Relaxed crystal structures

Zn4SeS3 (P63mc), relaxed in r2SCAN:
{"group": "P6_3mc", "cell": {"a": 7.71, "c": 6.325}, "sites": [["Zn", "2b", "1/3", "2/3", 0.9905], ["Zn", "6c", 0.8382, 0.1618, 0.0086], ["Se", "2b", "1/3", "2/3", 0.3775], ["S", "6c", 0.8344, 0.1656, 0.3784]]}

MgGa2Se2S2 (C2), relaxed in r2SCAN:
{"group": "I2", "cell": {"a": 5.715, "b": 10.48, "c": 5.583, "beta": 91.19}, "sites": [["Mg", "2a", 0, 0.009, 0], ["Ga", "2a", 0, 0.5022, 0], ["Ga", "2b", 0.5, 0.2464, 0], ["S", "4c", 0.2736, 0.1314, 0.2574], ["Se", "4c", 0.7306, 0.8651, 0.2504]]}

Zn4SeS3 (Amm2), relaxed in r2SCAN:
{"group": "Amm2", "cell": {"a": 3.883, "b": 9.301, "c": 9.464}, "sites": [["Zn", "4d", 0, 0.1778, 0.997], ["Zn", "2b", 0.5, 0, 0.3387], ["Zn", "2b", 0.5, 0, 0.6792], ["Se", "2a", 0, 0, 0.191], ["S", "2a", 0, 0, 0.8148], ["S", "4e", 0.5, 0.1869, 0.5062]]}

Zn3SeS2 (Cmc21), relaxed in r2SCAN:
{"group": "Cmc2_1", "cell": {"a": 11.613, "b": 6.702, "c": 6.35}, "sites": [["Zn", "4a", 0, 0.321, 0.998], ["Zn", "8b", 0.3275, 0.3388, 0.015], ["Se", "4a", 0, 0.3302, 0.3833], ["S", "8b", 0.3314, 0.3354, 0.3838]]}
